Relaxed structures from a DFT study of an ordered monolayer of the thiol C18H38S (R-SH → RS* + H*, R = octadecyl, H* on a surface anion) on bare GaN(10-10)

They can include metastable forms, forms that only their symmetry keeps from distorting, and reference structures, such as a clean host or a free molecule. Many lattices were held, and may come from another functional. Learned potentials proposed many of the starting structures, and made any amorphous part.

A slab (36 C, 24 Ga, 76 H, 24 N and 2 S atoms), relaxed in rev-vdW-DF2 with the first 24 atoms held:
162
Lattice="8.3763 4.5474 0 -2.4687 4.5474 0 0 0 54" pbc="T T F"
N 0.464 2.475 1
N 3.256 3.991 1
N 6.048 5.507 1
Ga 1.319 0.9 1.248
Ga 4.111 2.416 1.248
Ga 6.903 3.932 1.248
Ga -1.228 2.262 1.797
Ga 1.564 3.777 1.797
Ga 4.356 5.293 1.797
N -2.155 3.97 1.881
N 0.637 5.486 1.881
N 3.429 7.002 1.881
N -0.935 1.723 3.729
N 1.857 3.239 3.729
N 4.649 4.754 3.729
Ga -0.011 0.02 3.779
Ga 2.781 1.536 3.779
Ga 5.573 3.052 3.779
Ga 0.163 3.03 4.622
Ga 2.955 4.546 4.622
N -0.769 4.747 4.649
Ga 5.747 6.062 4.622
N 2.023 6.263 4.649
N 4.815 7.778 4.649
Ga 1.395 0.768 6.504
Ga 4.193 2.284 6.521
N 0.483 2.49 6.475
Ga 6.969 3.786 6.513
N 3.251 3.999 6.526
N 6.024 5.495 6.481
Ga 7.14 6.821 7.347
Ga 1.55 3.789 7.449
N -2.155 3.99 7.399
Ga 4.351 5.313 7.473
N 0.622 5.511 7.453
N 3.408 7.026 7.459
N -0.911 1.698 9.144
Ga 2.79 1.537 9.282
Ga 5.85 9.055 9.264
N 1.826 3.225 9.351
N 4.67 4.758 9.37
Ga 3.183 7.612 9.351
Ga 0.077 2.989 10.193
N -0.771 4.738 10.163
Ga 5.797 6.173 10.153
N 2.033 6.254 10.18
N 4.843 7.782 10.224
Ga 2.953 4.532 10.288
H -0.969 5.021 11.134
H 1.853 6.591 11.142
S -0.862 1.861 12.09
S 3.046 3.87 12.454
H 3.974 6.14 12.453
H 5.925 8.126 12.656
C -1.648 3.074 13.222
H -0.362 4.833 13.185
C 3.777 5.379 13.23
H 4.753 5.088 13.653
C -0.731 4.081 13.909
H 1.9 6.242 13.854
H 6.248 6.986 13.985
H 6.187 3.408 14.161
H 0.169 3.583 14.31
C 2.871 5.972 14.304
H 0.005 0.61 14.616
C 3.498 7.208 14.95
H 1.958 2.146 14.963
C -1.511 4.775 15.031
H 2.661 5.207 15.076
H 4.475 6.94 15.395
H 4.117 3.582 15.591
C 1.693 1.378 15.716
H -1.793 4.018 15.791
H 5.979 5.27 15.899
C 5.093 3.298 16.027
H 0.182 5.565 16.138
H -0.124 2.333 16.398
C 5.747 4.516 16.679
C 0.847 2.009 16.824
H 1.755 3.97 16.77
H 2.396 7.094 16.808
H 6.725 4.223 17.107
H 3.911 5.452 17.345
C 1.509 3.195 17.522
H 0.595 1.236 17.577
H 5.776 7.13 17.65
C 4.89 5.158 17.769
H 2.476 2.879 17.957
H -0.339 4.109 18.182
C 5.547 6.372 18.426
H 4.663 4.402 18.547
H 1.505 5.789 18.535
C 0.636 3.812 18.615
H 6.525 6.078 18.851
H 3.705 7.293 19.092
C 1.277 5.019 19.298
H 0.401 3.041 19.377
H 8.023 4.437 19.402
C 4.685 7.006 19.517
H 2.254 4.726 19.727
H 1.894 1.371 19.968
C 5.331 8.224 20.176
H 3.725 3.073 20.285
H 4.463 6.246 20.293
C 0.408 5.635 20.393
H 6.311 7.937 20.603
H 5.952 4.588 20.841
C 3.515 2.307 21.057
H -0.582 1.735 21.17
H 0.19 4.869 21.164
C 6.932 4.3 21.268
H 2.032 6.574 21.474
H 1.664 3.194 21.744
C 7.572 5.515 21.938
H 3.481 4.917 22.033
H 4.239 8.082 22.038
C 2.654 2.922 22.159
H 0.175 0.679 22.365
H 5.722 6.419 22.607
C 3.288 4.151 22.811
H 2.453 2.159 22.937
H -0.81 3.564 22.938
C 6.703 6.131 23.033
H 4.281 3.883 23.218
H 1.434 5.017 23.514
C -1.033 2.796 23.706
H 6.48 5.363 23.801
H 3.222 6.769 23.793
C 2.431 4.759 23.92
H -0.053 2.506 24.131
H 5.499 8.256 24.38
C 3.053 5.995 24.568
H 1.445 0.842 24.705
H 2.246 3.993 24.699
C 6.478 7.962 24.803
H 4.055 5.742 24.961
H 3.663 2.28 25.297
C -1.245 4.622 25.474
H 5.414 4.061 25.585
H 6.255 7.194 25.569
C 2.198 6.579 25.692
H -0.264 4.324 25.889
H 7.776 5.563 26.167
C 5.276 3.27 26.349
H 1.278 2.658 26.49
H 2.033 5.802 26.464
C 0.376 0.699 26.581
H 3.822 7.578 26.719
H 3.424 4.066 27.13
C 1.057 1.89 27.256
H -2.325 4.478 27.345
H 5.215 5.857 27.424
C 4.436 3.82 27.502
H 2.038 1.569 27.651
H -0.759 2.835 28.014
C 5.059 5.05 28.161
H 4.296 3.024 28.258
C 0.228 2.507 28.38
H 6.043 4.811 28.596
H 0.73 3.383 28.822
H 4.422 5.45 28.966
H 0.053 1.778 29.188

A slab (36 C, 24 Ga, 76 H, 24 N and 2 S atoms), relaxed in rev-vdW-DF2 with the first 24 atoms held:
162
Lattice="8.3763 4.5474 0 -2.4687 4.5474 0 0 0 54" pbc="T T F"
N 0.464 2.475 1
N 3.256 3.991 1
N 6.048 5.507 1
Ga 1.319 0.9 1.248
Ga 4.111 2.416 1.248
Ga 6.903 3.932 1.248
Ga -1.228 2.262 1.797
Ga 1.564 3.777 1.797
Ga 4.356 5.293 1.797
N -2.155 3.97 1.881
N 0.637 5.486 1.881
N 3.429 7.002 1.881
N -0.935 1.723 3.729
N 1.857 3.239 3.729
N 4.649 4.754 3.729
Ga -0.011 0.02 3.779
Ga 2.781 1.536 3.779
Ga 5.573 3.052 3.779
Ga 0.163 3.03 4.622
Ga 2.955 4.546 4.622
N -0.769 4.747 4.649
Ga 5.747 6.062 4.622
N 2.023 6.263 4.649
N 4.815 7.778 4.649
Ga 1.392 0.76 6.515
Ga 4.186 2.282 6.509
N 0.454 2.474 6.49
Ga 6.978 3.797 6.514
N 3.27 4.003 6.489
N 6.036 5.508 6.509
Ga 1.564 3.8 7.382
N 0.634 5.512 7.42
Ga 7.13 6.825 7.425
N 3.415 7.027 7.445
N 6.199 8.54 7.436
Ga 4.344 5.307 7.457
N 1.884 3.227 9.221
N -0.924 1.714 9.311
Ga 5.582 3.051 9.281
Ga -2.42 4.572 9.322
N 4.642 4.752 9.337
Ga 0.288 6.037 9.3
Ga 0.14 3.162 10.001
N -0.764 4.753 10.205
N 2.043 6.246 10.158
N 4.834 7.763 10.157
Ga 2.931 4.521 10.263
Ga 5.765 6.06 10.276
H 1.795 6.552 11.115
H 4.644 8.108 11.117
S 2.412 3.383 12.171
S 5.968 5.308 12.397
H -0.202 1.802 12.609
H -1.486 3.877 12.871
H 3.144 6.206 13.148
C 7.263 6.309 13.233
C -1.531 3.156 13.71
H 4.138 3.944 13.714
C 3.054 4.119 13.715
C 2.778 5.59 13.992
H 7.522 5.687 14.106
H 1.692 5.775 14.084
H 5.796 7.675 14.056
H 2.622 3.492 14.514
H 0.43 3.602 14.508
H 1.658 1.213 14.661
C -0.618 3.611 14.858
H 6.048 3.576 14.89
H 4.609 5.816 15.098
C 3.53 5.993 15.266
C -0.942 4.986 15.442
H 0.459 0.473 15.734
H -0.674 2.857 15.669
C 3.324 7.434 15.72
H 4.723 3.061 15.942
H 3.241 5.311 16.091
H 0.986 5.27 16.391
H 2.239 2.934 16.499
C -0.084 5.327 16.665
H 6.624 5.382 16.663
H 5.235 7.641 16.715
C 4.161 7.782 16.949
C 2.092 2.153 17.27
H -0.234 4.548 17.44
C 6.4 4.652 17.468
H 1.024 2.215 17.555
H 5.326 4.788 17.702
H 3.937 7.059 17.759
H 4.03 2.383 18.209
H 2.895 4.633 18.245
H -1.17 2.584 18.445
H -0.065 0.307 18.463
C 2.962 2.484 18.485
C 7.237 4.982 18.701
C 2.716 3.886 19.044
C 6.997 6.389 19.242
H 2.787 1.734 19.281
H 1.648 3.993 19.316
H 7.021 4.242 19.498
H 5.924 6.512 19.488
H 4.653 4.114 19.985
H 3.534 6.375 19.996
H 0.538 2.046 20.225
H -0.571 4.316 20.221
C 3.585 4.227 20.255
C -0.534 2.168 20.472
C 3.342 5.635 20.799
C -0.773 3.574 21.019
H 3.401 3.487 21.059
H 2.272 5.75 21.059
H -0.743 1.425 21.267
H -1.844 3.694 21.272
H 5.271 5.858 21.758
H 4.161 8.124 21.756
H 2.525 1.501 21.996
H 1.152 3.773 21.987
C 4.201 5.976 22.016
C 0.082 3.899 22.242
C 3.961 7.385 22.557
H 5.359 2.957 22.812
H 4.006 5.238 22.82
C -0.148 5.305 22.792
H 1.251 0.883 23.049
H -0.122 3.156 23.039
H 7.261 5.322 23.531
H 5.886 7.596 23.527
H 3.158 3.227 23.787
H 1.78 5.498 23.757
C 4.815 7.719 23.78
C 0.711 5.623 24.016
C 7.048 4.579 24.325
C 2.951 2.478 24.578
H 5.976 4.704 24.571
H 4.612 6.979 24.579
H 1.882 2.603 24.834
H 0.508 4.874 24.808
H -0.476 2.505 25.341
H -1.881 4.774 25.316
H 4.878 2.654 25.547
H 3.802 4.938 25.576
C 7.891 4.898 25.56
C 3.809 2.786 25.805
C -0.722 1.753 26.118
H 6.577 6.434 26.331
H 5.208 8.698 26.349
C 3.593 4.191 26.367
H 3.598 2.04 26.596
H 2.525 4.323 26.629
H 1.161 1.924 27.167
H 0.067 4.223 27.187
H 5.522 4.362 27.325
C 0.084 2.05 27.383
H 4.435 6.667 27.374
C 4.458 4.496 27.591
C -0.172 3.451 27.937
C 4.236 5.903 28.144
H -0.161 1.295 28.153
H -1.232 3.58 28.212
H 4.248 3.75 28.379
H 3.194 6.04 28.476
H 0.436 3.653 28.833
H 4.895 6.113 29.002

A slab (36 C, 24 Ga, 76 H, 24 N and 2 S atoms), relaxed in rev-vdW-DF2 with the first 24 atoms held:
162
Lattice="-8.053 1.5158 0 -0.3234 -6.0632 0 0 0 54" pbc="T T F"
N -2.652 -5.104 1
N -7.912 -2.072 1
N -5.12 -0.557 1
Ga -7.057 -3.647 1.248
Ga -4.265 -2.131 1.248
Ga -1.473 -0.616 1.248
Ga -1.551 -3.802 1.797
Ga -6.812 -0.77 1.797
Ga -4.02 0.746 1.797
N -5.271 -3.609 1.881
N -2.479 -2.093 1.881
N -7.74 0.939 1.881
N -1.259 -4.341 3.729
N -6.519 -1.309 3.729
N -3.727 0.207 3.729
Ga -0.334 -6.043 3.779
Ga -5.595 -3.012 3.779
Ga -2.803 -1.496 3.779
Ga -2.953 -4.549 4.622
N -6.677 -4.348 4.649
N -3.885 -2.832 4.649
Ga -8.214 -1.517 4.622
N -1.093 -1.316 4.649
Ga -5.422 -0.001 4.622
N -2.671 -5.106 6.484
Ga -6.981 -3.787 6.51
Ga -4.193 -2.263 6.515
N -7.904 -2.068 6.477
Ga -1.4 -0.752 6.513
N -5.121 -0.547 6.52
Ga -1.567 -3.778 7.37
N -2.507 -2.06 7.437
Ga -6.827 -0.764 7.438
N -7.737 0.953 7.413
Ga -4.341 -5.305 7.465
N -5.281 -3.587 7.456
N -1.245 -4.372 9.162
Ga -5.595 -3.018 9.288
Ga -2.738 -1.476 9.324
N -6.539 -1.33 9.325
Ga -0.044 -0.042 9.274
N -3.713 0.228 9.377
Ga -2.851 -4.517 10.229
N -6.679 -4.359 10.176
Ga -0.272 -2.997 10.16
N -3.87 -2.85 10.19
N -1.083 -1.309 10.202
Ga -5.444 -0.02 10.278
H -6.912 -4.046 11.13
H -4.013 -2.499 11.152
S -1.305 -4.236 12.124
S -5.361 -0.779 12.411
H -1.789 -1.89 12.465
H -5.474 -4.428 12.739
C -1.65 -2.747 13.148
C -5.356 0.774 13.4
H -7.505 1.031 13.44
H -3.759 -2.934 13.605
H -0.696 -2.584 13.68
C -2.797 -2.853 14.142
H -4.51 0.709 14.101
C -6.663 0.978 14.155
H -6.862 -2.935 14.366
H -2.765 -0.708 14.362
H -2.695 -3.759 14.767
H -6.847 0.091 14.793
C -6.959 -3.824 15.02
C -2.808 -1.598 15.022
H -1.05 -5.188 15.267
H -4.943 -1.455 15.341
H -1.879 -1.57 15.624
H -6.055 -3.835 15.66
C -8.197 -3.683 15.904
C -4.017 -1.478 15.948
H -8.092 -1.534 16.138
H -3.825 0.664 16.204
H -7.966 1.483 16.549
H -4.093 -2.382 16.584
C -8.16 -2.434 16.783
C -3.95 -0.236 16.839
H -2.242 -3.784 17.124
H -6.086 -0.001 17.112
H -7.231 -2.442 17.385
H -3.038 -0.284 17.465
C -1.308 -3.811 17.718
C -5.173 -0.048 17.736
H -5.299 -3.968 17.961
H -1.137 -1.669 17.966
H -1.383 -4.714 18.356
H -5.294 -0.939 18.383
C -5.411 -4.86 18.61
C -1.231 -2.569 18.606
H -7.543 -4.621 18.915
H -3.361 -2.361 18.94
H -4.49 -4.902 19.223
H -0.301 -2.607 19.206
C -6.62 -4.667 19.525
C -2.43 -2.4 19.538
H -6.419 -2.524 19.749
H -2.229 -0.258 19.77
H -2.523 -3.297 20.183
H -6.409 0.505 20.174
C -6.522 -3.417 20.399
C -2.335 -1.153 20.417
H -0.597 -4.698 20.732
H -4.463 -0.918 20.743
H -5.592 -3.46 20.999
H -1.407 -1.198 21.019
C -7.719 -3.226 21.33
C -3.534 -0.962 21.344
H -3.647 -4.883 21.563
H -7.512 -1.083 21.552
H -7.82 -4.117 21.981
H -3.639 -1.853 21.995
C -7.614 -1.975 22.202
C -3.43 0.29 22.215
H -1.687 -3.254 22.543
H -5.557 0.533 22.547
H -6.682 -2.019 22.799
H -2.5 0.244 22.815
C -0.754 -3.297 23.138
C -4.626 0.488 23.146
H -4.737 -3.433 23.36
H -0.545 -1.154 23.354
H -0.853 -4.188 23.791
H -4.731 -0.402 23.799
C -4.84 -4.322 24.014
C -0.645 -2.045 24.007
H -6.963 -4.072 24.359
H -2.769 -1.802 24.356
H -3.906 -4.367 24.608
H -7.764 -0.573 24.6
C -1.834 -1.848 24.947
C -6.03 -4.122 24.952
H -5.807 -1.982 25.167
H -1.618 0.293 25.161
H -1.934 -2.738 25.6
H -5.811 1.051 25.604
C -5.909 -2.871 25.822
C -1.716 -0.596 25.816
H -8.028 -2.606 26.185
H -3.835 -0.331 26.183
H -4.971 -2.92 26.408
H -0.777 -0.642 26.401
C -7.09 -2.662 26.77
C -2.895 -0.39 26.766
H -2.974 -4.318 26.974
H -6.842 -0.527 26.97
H -7.196 -3.549 27.427
H -3.002 -1.278 27.421
C -3.077 -5.201 27.633
C -6.95 -1.407 27.632
H -5.202 -4.912 28.041
H -1.023 -2.63 28.029
H -2.133 -5.263 28.206
H -6.008 -1.467 28.21
C -4.249 -4.99 28.591
C -8.126 -1.19 28.583
H -4.127 -4.07 29.185
H -8.006 -0.267 29.173
H -8.223 -2.03 29.291
H -4.019 0.229 29.294

A slab (18 C, 16 Ga, 38 H, 16 N and 1 S atoms), relaxed in rev-vdW-DF2 with the first 16 atoms held:
89
Lattice="5.5842 3.0316 0 -2.4687 4.5474 0 0 0 54" pbc="T T F"
N 0.464 2.475 1
N 3.256 3.991 1
Ga 1.319 0.9 1.248
Ga 4.111 2.416 1.248
Ga -1.228 2.262 1.797
Ga 1.564 3.777 1.797
N -2.155 3.97 1.881
N 0.637 5.486 1.881
N -0.935 1.723 3.729
N 1.857 3.239 3.729
Ga -0.011 0.02 3.779
Ga 2.781 1.536 3.779
Ga 0.163 3.03 4.622
Ga 2.955 4.546 4.622
N -0.769 4.747 4.649
N 2.023 6.263 4.649
Ga 1.395 0.762 6.515
Ga 4.187 2.277 6.518
N 0.464 2.477 6.49
N 3.253 3.995 6.499
Ga -1.228 2.285 7.409
Ga 1.543 3.793 7.414
N -2.162 3.998 7.437
N 0.617 5.51 7.438
Ga 2.827 1.537 9.322
N -0.915 1.71 9.285
N 1.847 3.221 9.291
Ga 3.083 7.554 9.322
Ga 2.892 4.668 9.967
N -0.757 4.732 10.16
N 2.021 6.265 10.218
Ga 0.157 3.014 10.272
H -0.937 5.058 11.127
H 3.153 3.266 12.222
S 0.365 2.392 12.42
H 0.988 4.758 12.413
C 1.237 3.893 13.05
C 2.746 3.706 13.161
H 3.224 4.694 13.279
H 2.598 6.703 13.563
H 0.802 4.096 14.043
H 2.663 1.825 14.235
C 3.152 2.813 14.335
C 4.663 2.643 14.472
H 5.141 3.639 14.502
H -1.082 2.658 14.975
H 2.749 3.261 15.264
H 2.122 5.412 15.718
C 2.604 6.41 15.72
H -0.989 4.212 15.809
C -1.467 3.213 15.852
H 0.818 1.699 16.374
H 2.212 6.929 16.617
C -1.037 2.507 17.136
H 0.983 3.284 17.136
C 0.473 2.304 17.235
H 4.041 4.554 17.203
H 0.274 5.314 17.78
H -1.39 3.087 18.011
C 0.913 1.639 18.538
H 2.948 2.373 18.484
C 2.42 1.408 18.623
H 0.386 0.67 18.651
H 2.204 4.408 19.192
H 0.586 2.26 19.394
C 0.394 5.326 19.943
H 2.44 6.027 19.856
C 1.898 5.074 20.021
H -0.147 4.37 20.092
H 4.145 3.523 20.624
H 2.554 1.432 20.782
H 4.388 5.16 21.241
C 3.843 4.214 21.435
C 2.34 4.47 21.353
H 1.795 3.521 21.524
H -1.961 4.202 22.069
H 2.037 5.145 22.177
H 0.75 1.307 22.644
C 4.289 3.647 22.783
C 0.209 0.365 22.865
H 3.746 2.701 22.98
H 0.028 3.429 23.5
H 3.987 4.343 23.589
H 0.264 5.076 24.122
C -1.8 4.377 24.221
C -0.292 4.136 24.283
H 3.246 6.466 24.44
H 0.37 0.542 25.012
H 0.019 3.725 25.256

A slab (18 C, 16 Ga, 38 H, 16 N and 1 S atoms), relaxed in rev-vdW-DF2 with the first 16 atoms held:
89
Lattice="5.5842 3.0316 0 -2.4687 4.5474 0 0 0 54" pbc="T T F"
N 0.464 2.475 1
N 3.256 3.991 1
Ga 1.319 0.9 1.248
Ga 4.111 2.416 1.248
Ga -1.228 2.262 1.797
Ga 1.564 3.777 1.797
N -2.155 3.97 1.881
N 0.637 5.486 1.881
N -0.935 1.723 3.729
N 1.857 3.239 3.729
Ga -0.011 0.02 3.779
Ga 2.781 1.536 3.779
Ga 0.163 3.03 4.622
Ga 2.955 4.546 4.622
N -0.769 4.747 4.649
N 2.023 6.263 4.649
Ga 1.395 0.761 6.513
Ga 4.186 2.276 6.518
N 0.464 2.476 6.49
N 3.251 3.994 6.5
Ga -1.229 2.286 7.407
Ga 1.541 3.791 7.415
N -2.163 3.998 7.432
N 0.616 5.508 7.437
N -0.911 1.713 9.28
N 1.85 3.215 9.301
Ga 0.358 6.078 9.323
Ga 3.089 7.558 9.319
Ga 2.894 4.671 9.952
N -0.751 4.722 10.154
N 2.024 6.266 10.205
Ga 0.163 3.014 10.281
H -0.957 5.045 11.118
S 0.28 2.244 12.39
H 2.016 3.979 12.532
H 3.349 1.895 12.584
C 1.684 3.144 13.178
C 2.84 2.207 13.516
H 3.073 6.192 13.867
H 4.234 3.788 14.013
H -0.038 5.835 13.978
H 1.277 3.608 14.092
C 3.849 2.857 14.464
C 2.552 6.484 14.8
H 2.168 5.546 15.247
H -0.423 2.714 15.285
H -1.579 4.978 15.276
H 3.336 3.155 15.4
C -2.025 4.087 15.758
C -0.916 3.126 16.186
H 0.596 4.624 16.586
H 1.71 2.353 16.654
H 4.216 5.286 16.698
H 3.033 7.495 16.657
C 0.128 3.761 17.101
C 1.216 2.784 17.546
H 2.723 4.284 17.944
H -0.372 4.186 17.994
H 1.406 6.591 17.983
H 0.747 1.926 18.066
C 2.268 3.414 18.457
C 3.369 2.444 18.883
H 4.85 3.96 19.317
H 3.565 6.277 19.327
H 1.773 3.828 19.358
H 0.446 6.115 19.384
C 4.406 3.074 19.812
C 3.053 6.664 20.23
H 0.148 2.948 20.721
H 3.899 3.463 20.716
H -1.06 5.157 20.663
H 2.61 5.777 20.724
C -1.506 4.276 21.163
C -0.391 3.33 21.61
H -0.835 2.44 22.096
H 2.249 2.654 22.139
H -2.025 4.675 22.056
H 1.038 4.883 22.078
C 0.601 3.99 22.567
C 1.728 3.066 23.025
H 3.158 4.639 23.403
H 4.419 2.432 23.488
H 0.056 4.371 23.452
H 1.297 2.192 23.553
C 2.746 3.758 23.932
C 3.889 2.841 24.363
H 2.23 4.157 24.824
H 3.514 1.985 24.947
H 4.627 3.374 24.984

A slab (18 C, 16 Ga, 38 H, 16 N and 1 S atoms), relaxed in rev-vdW-DF2 with the first 16 atoms held:
89
Lattice="5.5842 3.0316 0 -2.4687 4.5474 0 0 0 54" pbc="T T F"
N 0.464 2.475 1
N 3.256 3.991 1
Ga 1.319 0.9 1.248
Ga 4.111 2.416 1.248
Ga -1.228 2.262 1.797
Ga 1.564 3.777 1.797
N -2.155 3.97 1.881
N 0.637 5.486 1.881
N -0.935 1.723 3.729
N 1.857 3.239 3.729
Ga -0.011 0.02 3.779
Ga 2.781 1.536 3.779
Ga 0.163 3.03 4.622
Ga 2.955 4.546 4.622
N -0.769 4.747 4.649
N 2.023 6.263 4.649
Ga 1.387 0.755 6.516
Ga 4.194 2.286 6.515
N 0.438 2.463 6.494
N 3.277 4.008 6.493
Ga 1.555 3.791 7.356
N 0.635 5.506 7.403
Ga 4.345 5.312 7.476
N 3.407 7.028 7.469
N 1.868 3.211 9.16
Ga 0.277 6.03 9.265
N -0.93 1.717 9.427
Ga -2.401 4.576 9.358
Ga 0.198 3.16 10.174
Ga 2.88 4.498 10.187
N -0.747 4.769 10.231
N 2.027 6.246 10.164
H 1.83 6.534 11.132
S 1.915 3.408 12.119
H 0.8 5.509 12.576
H 3.435 5.699 12.914
C 1.453 4.842 13.161
H 4.554 3.076 13.561
C 2.687 5.549 13.72
H 0.841 4.444 13.986
C 2.377 6.909 14.353
H -1.111 4.349 14.512
H 3.172 4.89 14.461
H 0.258 1.984 14.71
H 3.966 2.278 15.019
C -2.018 4.423 15.139
C 0.289 1.324 15.599
H 2.386 1.586 16.048
H -1.833 3.774 16.018
H 1.347 3.879 16.041
H -0.686 1.451 16.11
C 1.41 1.773 16.535
C 1.322 3.24 16.946
H 1.406 1.138 17.442
H 0.34 3.434 17.42
H 3.418 3.516 17.405
H 2.287 5.787 17.445
C 2.437 3.674 17.894
C 2.315 5.13 18.337
H -1.172 2.444 18.742
H 2.441 3.017 18.786
H 1.341 5.277 18.845
H 0.086 0.119 18.887
C 3.441 5.58 19.264
C 3.28 7.016 19.756
H -0.201 4.33 20.13
H 3.497 4.898 20.135
H 1.141 2.016 20.269
H 2.318 7.113 20.298
C -1.165 4.443 20.664
C 1.157 1.337 21.144
H -1.099 3.768 21.539
H 0.173 1.464 21.637
H 2.195 3.872 21.616
H 0.781 6.129 21.638
C 2.263 1.768 22.106
C 2.168 3.234 22.522
H 1.182 3.422 22.987
H 4.26 3.493 23.015
H -0.235 5.672 23.008
H 3.155 5.771 22.982
C 3.272 3.673 23.483
C 3.167 5.142 23.892
H -0.303 2.398 24.341
H 3.248 3.036 24.389
H 2.192 5.312 24.386
C -1.286 2.558 24.815
H -1.366 3.627 25.07
H 4.291 5.018 25.758

A slab (36 C, 40 Ga, 76 H, 40 N and 2 S atoms), relaxed in rev-vdW-DF2 with the first 40 atoms held:
194
Lattice="-2.1454 10.6106 0 -8.053 1.5158 0 0 0 54" pbc="T T F"
N -2.328 0.959 1
N -7.589 3.991 1
N -4.797 5.507 1
N -2.005 7.022 1
N -7.266 10.054 1
Ga -6.734 2.416 1.248
Ga -3.942 3.932 1.248
Ga -1.15 5.448 1.248
Ga -6.411 8.479 1.248
Ga -3.619 9.995 1.248
Ga -1.228 2.262 1.797
Ga -6.489 5.293 1.797
Ga -3.697 6.809 1.797
Ga -8.957 9.841 1.797
Ga -6.165 11.357 1.797
N -4.948 2.455 1.881
N -2.155 3.97 1.881
N -7.416 7.002 1.881
N -4.624 8.518 1.881
N -9.885 11.549 1.881
N -0.935 1.723 3.729
N -6.196 4.754 3.729
N -3.404 6.27 3.729
N -8.665 9.302 3.729
N -5.873 10.818 3.729
Ga -0.011 0.02 3.779
Ga -5.272 3.052 3.779
Ga -2.48 4.567 3.779
Ga -7.74 7.599 3.779
Ga -4.948 9.115 3.779
Ga -2.63 1.514 4.622
N -6.354 1.715 4.649
N -3.561 3.231 4.649
Ga -7.89 4.546 4.622
Ga -5.098 6.062 4.622
N -8.822 6.263 4.649
Ga -2.306 7.578 4.622
N -6.03 7.778 4.649
N -3.238 9.294 4.649
Ga -7.567 10.609 4.622
N -2.321 0.958 6.49
Ga -6.662 2.28 6.521
Ga -3.861 3.792 6.514
N -7.601 3.996 6.501
Ga -1.071 5.302 6.525
N -4.796 5.505 6.485
N -2.008 7.023 6.511
Ga -6.341 8.345 6.509
Ga -3.534 9.85 6.525
N -7.267 10.061 6.491
Ga -4.018 0.775 7.397
Ga -1.247 2.266 7.439
N -4.951 2.486 7.429
N -2.172 3.989 7.447
Ga -6.493 5.316 7.398
Ga -3.724 6.815 7.415
N -7.421 7.035 7.443
N -4.648 8.529 7.424
Ga -8.967 9.88 7.397
N -9.898 11.586 7.448
N -5.85 10.808 9.246
N -0.955 1.706 9.338
Ga -5.29 3.014 9.308
Ga -2.426 4.552 9.334
N -6.179 4.747 9.255
N -3.42 6.233 9.306
Ga -7.75 7.547 9.332
Ga -4.902 9.116 9.293
N -8.626 9.284 9.323
Ga -8.045 1.522 9.402
Ga -2.379 7.697 9.939
Ga -7.941 4.664 9.993
Ga -7.6 10.77 10.001
N -6.347 1.74 10.218
N -3.548 3.208 10.173
N -8.817 6.269 10.228
N -6.009 7.772 10.183
N -3.242 9.285 10.167
Ga -2.649 1.474 10.307
Ga -5.117 6.033 10.273
H -3.737 3.541 11.133
H -6.165 8.087 11.151
H -3.563 7.793 12.217
S -2.825 0.596 12.381
S -5.204 5.155 12.353
H -1.601 3.432 12.481
H -2.12 9.709 13.041
H -3.864 2.66 13.201
C -3.579 7.319 13.218
H -2.754 6.582 13.25
H -5.748 7.332 13.278
C -4.917 6.62 13.418
C -2.971 2.072 13.469
C -1.714 2.941 13.467
H -8.481 6.932 13.539
H -0.822 2.299 13.6
C -2.099 9.245 14.045
H -6.494 2.542 14.076
H -9.261 10.1 14.078
H -4.237 9.105 14.228
C -3.368 8.421 14.254
H -2.647 4.642 14.434
H -3.149 1.66 14.477
H -5.002 6.243 14.451
C -8.548 6.428 14.525
C -1.738 4.021 14.552
H -7.646 5.788 14.595
H -7.135 8.833 14.691
H -0.702 0.401 15.027
C -6.596 2.051 15.064
C -10.03 11.846 15.113
H -5.726 1.37 15.159
H -4.989 4.294 15.281
H -3.354 7.974 15.268
H -1.822 3.542 15.547
H -1.353 6.614 15.558
C -8.524 7.468 15.646
C -7.251 8.313 15.663
H -6.374 7.642 15.754
H -5.733 10.614 15.838
H -7.381 3.822 16.026
H -2.063 9.863 16.115
C -6.552 3.1 16.174
C -5.232 3.859 16.269
H -4.411 3.148 16.49
H -3.686 6.173 16.471
H -8.63 6.954 16.622
H -8.042 10.05 16.692
C -7.197 9.342 16.791
C -5.879 10.115 16.817
H -5.037 9.402 16.915
H -2.189 1.808 16.963
H -6.757 2.609 17.147
H -6.074 5.668 17.11
C -5.253 4.957 17.332
C -3.937 5.721 17.45
H -2.494 8.119 17.616
H -3.114 5.012 17.668
H -4.497 1.253 17.84
H -7.342 8.831 17.763
C -2.335 1.317 17.946
C -5.797 11.153 17.933
H -1.489 0.609 18.053
H -0.859 3.69 18.082
H -5.506 4.509 18.314
H -4.81 7.498 18.327
C -3.96 6.813 18.519
C -2.665 7.618 18.589
H -1.808 6.929 18.725
H -9.343 11.55 18.736
H -5.936 10.651 18.911
H -3.135 3.052 18.958
C -2.27 2.366 19.053
C -0.978 3.181 19.059
H -8.162 4.016 19.151
H -7.597 7.083 19.221
H -4.162 6.355 19.507
H -3.539 9.322 19.6
C -2.654 8.664 19.703
C -9.439 11.033 19.712
H -8.552 10.373 19.789
H -5.905 2.831 19.855
H -2.391 1.871 20.036
H -1.816 4.887 20.092
C -0.937 4.218 20.181
C -7.716 6.577 20.2
H -6.836 5.914 20.305
H -6.273 8.94 20.373
H -2.766 8.159 20.683
C -7.256 1.456 20.837
H -8.143 2.115 20.762
C -5.987 2.307 20.828
H -5.101 1.646 20.886
H -4.52 4.691 20.993
H -1.049 3.704 21.156
H -8.583 8.29 21.194
C -7.707 7.622 21.315
C -6.432 8.463 21.36
H -5.559 7.801 21.519
H -4.994 10.867 21.512
H -9.491 11.55 21.812
H -6.801 4.006 21.888
C -4.636 4.15 21.948
C -5.927 3.332 21.96
H -3.756 3.496 22.062
H -7.844 7.117 22.291
H -7.325 10.205 22.274
C -6.455 9.543 22.443
C -5.174 10.375 22.482
H -4.296 9.743 22.696
H -4.613 4.895 22.759
H -6.025 2.808 22.929
H -5.22 11.161 23.252
H -6.621 9.067 23.427
